Relaxed structures: CaPd3Si2

In CaPd3Si2, one Ca atom in 6 (site 2 of 2) was replaced by Y, Hf or Ta. All runs used one cell of 36 atoms, in which the atoms and the lattice relaxed.

Y substituting for Ca (site 2 of 2) in CaPd3Si2 (Imm2), 1 in 6, relaxed in PBEsol:
{"group": "Imm2", "cell": {"a": 7.158, "b": 9.781, "c": 16.877}, "sites": [["Ca", "2a", 0, 0, 0.4778], ["Ca", "2a", 0, 0, 0.8118], ["Ca", "2b", 0, 0.5, 0.0027], ["Ca", "2b", 0, 0.5, 0.3355], ["Ca", "2b", 0, 0.5, 0.6686], ["Pd", "4c", 0.2355, 0.5, 0.159], ["Pd", "4c", 0.2381, 0.5, 0.8248], ["Pd", "4c", 0.2393, 0.5, 0.4953], ["Pd", "8e", 0.2021, 0.2504, 0.7413], ["Pd", "8e", 0.2026, 0.2505, 0.408], ["Pd", "8e", 0.2034, 0.2476, 0.0759], ["Si", "4d", 0, 0.161, 0.637], ["Si", "4d", 0, 0.1627, 0.3027], ["Si", "4d", 0, 0.1636, 0.9702], ["Si", "4d", 0, 0.3215, 0.1827], ["Si", "4d", 0, 0.3222, 0.5153], ["Si", "4d", 0, 0.3225, 0.849], ["Y", "2a", 0, 0, 0.1459]]}

Y substituting for Ca (site 2 of 2) in CaPd3Si2 (Imm2), 1 in 6, relaxed in r2SCAN:
{"group": "Imm2", "cell": {"a": 7.198, "b": 9.847, "c": 16.953}, "sites": [["Ca", "2a", 0, 0, 0.4775], ["Ca", "2a", 0, 0, 0.8116], ["Ca", "2b", 0, 0.5, 0.0038], ["Ca", "2b", 0, 0.5, 0.3363], ["Ca", "2b", 0, 0.5, 0.6695], ["Pd", "4c", 0.239, 0.5, 0.1589], ["Pd", "4c", 0.2417, 0.5, 0.8245], ["Pd", "4c", 0.2425, 0.5, 0.4952], ["Pd", "8e", 0.2014, 0.2503, 0.7415], ["Pd", "8e", 0.2019, 0.2504, 0.4082], ["Pd", "8e", 0.2029, 0.2474, 0.0761], ["Si", "4d", 0, 0.1642, 0.6364], ["Si", "4d", 0, 0.1662, 0.3021], ["Si", "4d", 0, 0.167, 0.9696], ["Si", "4d", 0, 0.3226, 0.1828], ["Si", "4d", 0, 0.3233, 0.5154], ["Si", "4d", 0, 0.3236, 0.8491], ["Y", "2a", 0, 0, 0.1458]]}

Y substituting for Ca (site 2 of 2) in CaPd3Si2 (Imm2), 1 in 6, relaxed in HSE06:
{"group": "Imm2", "cell": {"a": 7.171, "b": 9.879, "c": 16.971}, "sites": [["Ca", "2a", 0, 0, 0.0039], ["Ca", "2a", 0, 0, 0.3364], ["Ca", "2a", 0, 0, 0.6698], ["Ca", "2b", 0, 0.5, 0.4778], ["Ca", "2b", 0, 0.5, 0.8117], ["Pd", "4c", 0.2397, 0, 0.1589], ["Pd", "4c", 0.2409, 0, 0.8246], ["Pd", "4c", 0.2447, 0, 0.4949], ["Pd", "8e", 0.2015, 0.2497, 0.4082], ["Pd", "8e", 0.2018, 0.2496, 0.7415], ["Pd", "8e", 0.203, 0.2526, 0.0761], ["Si", "4d", 0, 0.1753, 0.5152], ["Si", "4d", 0, 0.1766, 0.8489], ["Si", "4d", 0, 0.1772, 0.1825], ["Si", "4d", 0, 0.332, 0.9697], ["Si", "4d", 0, 0.3349, 0.3022], ["Si", "4d", 0, 0.3352, 0.6367], ["Y", "2b", 0, 0.5, 0.1453]]}

Y substituting for Ca (site 2 of 2) in CaPd3Si2 (Imm2), 1 in 6, relaxed in HSE12s (doubtful):
{"group": "Imm2", "cell": {"a": 7.165, "b": 9.878, "c": 16.94}, "sites": [["Ca", "2a", 0, 0, 0.0045], ["Ca", "2a", 0, 0, 0.3367], ["Ca", "2a", 0, 0, 0.6703], ["Ca", "2b", 0, 0.5, 0.4775], ["Ca", "2b", 0, 0.5, 0.8112], ["Pd", "4c", 0.2401, 0, 0.1589], ["Pd", "4c", 0.2406, 0, 0.8249], ["Pd", "4c", 0.2442, 0, 0.4947], ["Pd", "8e", 0.2011, 0.2498, 0.4082], ["Pd", "8e", 0.2014, 0.2495, 0.7415], ["Pd", "8e", 0.2024, 0.2527, 0.0761], ["Si", "4d", 0, 0.1755, 0.5153], ["Si", "4d", 0, 0.1769, 0.849], ["Si", "4d", 0, 0.1774, 0.1825], ["Si", "4d", 0, 0.332, 0.9696], ["Si", "4d", 0, 0.3344, 0.6365], ["Si", "4d", 0, 0.3347, 0.3021], ["Y", "2b", 0, 0.5, 0.1452]]}

Hf substituting for Ca (site 2 of 2) in CaPd3Si2 (Imm2), 1 in 6, relaxed in PBEsol:
{"group": "Imm2", "cell": {"a": 7.167, "b": 9.694, "c": 16.81}, "sites": [["Ca", "2a", 0, 0, 0.0023], ["Ca", "2a", 0, 0, 0.3325], ["Ca", "2a", 0, 0, 0.6666], ["Ca", "2b", 0, 0.5, 0.4766], ["Ca", "2b", 0, 0.5, 0.8098], ["Hf", "2b", 0, 0.5, 0.1423], ["Pd", "4c", 0.2158, 0, 0.8301], ["Pd", "4c", 0.2237, 0, 0.1581], ["Pd", "4c", 0.2274, 0, 0.4958], ["Pd", "8e", 0.2004, 0.2492, 0.4065], ["Pd", "8e", 0.2021, 0.2491, 0.7411], ["Pd", "8e", 0.2029, 0.2597, 0.0775], ["Si", "4d", 0, 0.1858, 0.5151], ["Si", "4d", 0, 0.189, 0.1839], ["Si", "4d", 0, 0.1891, 0.8505], ["Si", "4d", 0, 0.3457, 0.9715], ["Si", "4d", 0, 0.3459, 0.638], ["Si", "4d", 0, 0.3573, 0.2995]]}

Hf substituting for Ca (site 2 of 2) in CaPd3Si2 (Imm2), 1 in 6, relaxed in r2SCAN:
{"group": "Imm2", "cell": {"a": 7.214, "b": 9.74, "c": 16.882}, "sites": [["Ca", "2a", 0, 0, 0.0034], ["Ca", "2a", 0, 0, 0.3324], ["Ca", "2a", 0, 0, 0.6671], ["Ca", "2b", 0, 0.5, 0.4761], ["Ca", "2b", 0, 0.5, 0.8087], ["Hf", "2b", 0, 0.5, 0.1401], ["Pd", "4c", 0.2125, 0, 0.8321], ["Pd", "4c", 0.2248, 0, 0.1584], ["Pd", "4c", 0.2279, 0, 0.4963], ["Pd", "8e", 0.1995, 0.249, 0.4062], ["Pd", "8e", 0.2019, 0.2487, 0.7412], ["Pd", "8e", 0.2028, 0.2598, 0.0775], ["Si", "4d", 0, 0.1861, 0.515], ["Si", "4d", 0, 0.1908, 0.184], ["Si", "4d", 0, 0.1909, 0.8509], ["Si", "4d", 0, 0.3444, 0.6377], ["Si", "4d", 0, 0.3448, 0.9712], ["Si", "4d", 0, 0.3605, 0.2984]]}

Hf substituting for Ca (site 2 of 2) in CaPd3Si2 (Imm2), 1 in 6, relaxed in HSE06:
{"group": "Imm2", "cell": {"a": 7.184, "b": 9.782, "c": 16.899}, "sites": [["Ca", "2a", 0, 0, 0.4765], ["Ca", "2a", 0, 0, 0.809], ["Ca", "2b", 0, 0.5, 0.0035], ["Ca", "2b", 0, 0.5, 0.3326], ["Ca", "2b", 0, 0.5, 0.6676], ["Hf", "2a", 0, 0, 0.1401], ["Pd", "4c", 0.2138, 0.5, 0.8314], ["Pd", "4c", 0.226, 0.5, 0.1584], ["Pd", "4c", 0.231, 0.5, 0.4961], ["Pd", "8e", 0.1995, 0.251, 0.4063], ["Pd", "8e", 0.2022, 0.2516, 0.7412], ["Pd", "8e", 0.2031, 0.2407, 0.0775], ["Si", "4d", 0, 0.1412, 0.2989], ["Si", "4d", 0, 0.1563, 0.638], ["Si", "4d", 0, 0.1574, 0.9713], ["Si", "4d", 0, 0.3101, 0.1836], ["Si", "4d", 0, 0.3102, 0.8505], ["Si", "4d", 0, 0.3161, 0.5149]]}

Hf substituting for Ca (site 2 of 2) in CaPd3Si2 (Imm2), 1 in 6, relaxed in HSE12s (doubtful):
{"group": "Imm2", "cell": {"a": 7.182, "b": 9.773, "c": 16.86}, "sites": [["Ca", "2a", 0, 0, 0.0042], ["Ca", "2a", 0, 0, 0.3326], ["Ca", "2a", 0, 0, 0.6681], ["Ca", "2b", 0, 0.5, 0.4762], ["Ca", "2b", 0, 0.5, 0.808], ["Hf", "2b", 0, 0.5, 0.141], ["Pd", "4c", 0.212, 0, 0.8322], ["Pd", "4c", 0.2267, 0, 0.1586], ["Pd", "4c", 0.2276, 0, 0.4957], ["Pd", "8e", 0.1993, 0.2493, 0.4062], ["Pd", "8e", 0.2019, 0.248, 0.7411], ["Pd", "8e", 0.2024, 0.2597, 0.0773], ["Si", "4d", 0, 0.185, 0.515], ["Si", "4d", 0, 0.1905, 0.1836], ["Si", "4d", 0, 0.1907, 0.8508], ["Si", "4d", 0, 0.3426, 0.6378], ["Si", "4d", 0, 0.345, 0.9714], ["Si", "4d", 0, 0.3599, 0.2985]]}

Ta substituting for Ca (site 2 of 2) in CaPd3Si2 (Imm2), 1 in 6, relaxed in PBEsol:
{"group": "Imm2", "cell": {"a": 7.163, "b": 9.639, "c": 16.811}, "sites": [["Ca", "2a", 0, 0, 0.0026], ["Ca", "2a", 0, 0, 0.3294], ["Ca", "2a", 0, 0, 0.6648], ["Ca", "2b", 0, 0.5, 0.4755], ["Ca", "2b", 0, 0.5, 0.8094], ["Pd", "4c", 0.2103, 0, 0.8312], ["Pd", "4c", 0.2156, 0, 0.4912], ["Pd", "4c", 0.2171, 0, 0.1577], ["Pd", "8e", 0.2004, 0.2499, 0.741], ["Pd", "8e", 0.2006, 0.2498, 0.4059], ["Pd", "8e", 0.2017, 0.2645, 0.0774], ["Si", "4d", 0, 0.1906, 0.5153], ["Si", "4d", 0, 0.1922, 0.8508], ["Si", "4d", 0, 0.1958, 0.1833], ["Si", "4d", 0, 0.3483, 0.6382], ["Si", "4d", 0, 0.3547, 0.9737], ["Si", "4d", 0, 0.3619, 0.2976], ["Ta", "2b", 0, 0.5, 0.1585]]}

Ta substituting for Ca (site 2 of 2) in CaPd3Si2 (Imm2), 1 in 6, relaxed in r2SCAN:
{"group": "Imm2", "cell": {"a": 7.202, "b": 9.683, "c": 16.925}, "sites": [["Ca", "2a", 0, 0, 0.0032], ["Ca", "2a", 0, 0, 0.3287], ["Ca", "2a", 0, 0, 0.6651], ["Ca", "2b", 0, 0.5, 0.475], ["Ca", "2b", 0, 0.5, 0.8082], ["Pd", "4c", 0.209, 0, 0.8317], ["Pd", "4c", 0.2145, 0, 0.4901], ["Pd", "4c", 0.2175, 0, 0.1575], ["Pd", "8e", 0.1998, 0.2505, 0.7411], ["Pd", "8e", 0.2002, 0.25, 0.406], ["Pd", "8e", 0.2005, 0.2647, 0.077], ["Si", "4d", 0, 0.1909, 0.5157], ["Si", "4d", 0, 0.193, 0.8508], ["Si", "4d", 0, 0.1979, 0.1832], ["Si", "4d", 0, 0.3464, 0.6377], ["Si", "4d", 0, 0.3548, 0.9732], ["Si", "4d", 0, 0.3612, 0.298], ["Ta", "2b", 0, 0.5, 0.1633]]}

Ta substituting for Ca (site 2 of 2) in CaPd3Si2 (Imm2), 1 in 6, relaxed in HSE06:
{"group": "Imm2", "cell": {"a": 7.18, "b": 9.716, "c": 16.936}, "sites": [["Ca", "2a", 0, 0, 0.4749], ["Ca", "2a", 0, 0, 0.8084], ["Ca", "2b", 0, 0.5, 0.0032], ["Ca", "2b", 0, 0.5, 0.3284], ["Ca", "2b", 0, 0.5, 0.6655], ["Pd", "4c", 0.2079, 0.5, 0.8318], ["Pd", "4c", 0.2141, 0.5, 0.4904], ["Pd", "4c", 0.2176, 0.5, 0.1578], ["Pd", "8e", 0.2001, 0.2498, 0.7409], ["Pd", "8e", 0.2006, 0.2502, 0.406], ["Pd", "8e", 0.2008, 0.2371, 0.0764], ["Si", "4d", 0, 0.1385, 0.2979], ["Si", "4d", 0, 0.1444, 0.9744], ["Si", "4d", 0, 0.1537, 0.6382], ["Si", "4d", 0, 0.302, 0.1826], ["Si", "4d", 0, 0.3071, 0.8503], ["Si", "4d", 0, 0.3097, 0.5154], ["Ta", "2a", 0, 0, 0.1642]]}

Ta substituting for Ca (site 2 of 2) in CaPd3Si2 (Imm2), 1 in 6, relaxed in HSE12s (doubtful):
{"group": "Imm2", "cell": {"a": 7.175, "b": 9.709, "c": 16.912}, "sites": [["Ca", "2a", 0, 0, 0.0036], ["Ca", "2a", 0, 0, 0.3286], ["Ca", "2a", 0, 0, 0.666], ["Ca", "2b", 0, 0.5, 0.4749], ["Ca", "2b", 0, 0.5, 0.8079], ["Pd", "4c", 0.2077, 0, 0.8318], ["Pd", "4c", 0.2138, 0, 0.4904], ["Pd", "4c", 0.2182, 0, 0.1577], ["Pd", "8e", 0.1998, 0.2506, 0.7409], ["Pd", "8e", 0.2003, 0.2626, 0.0761], ["Pd", "8e", 0.2003, 0.25, 0.406], ["Si", "4d", 0, 0.1901, 0.5155], ["Si", "4d", 0, 0.1928, 0.8503], ["Si", "4d", 0, 0.1986, 0.1825], ["Si", "4d", 0, 0.3453, 0.6379], ["Si", "4d", 0, 0.3555, 0.9742], ["Si", "4d", 0, 0.3607, 0.2982], ["Ta", "2b", 0, 0.5, 0.1654]]}
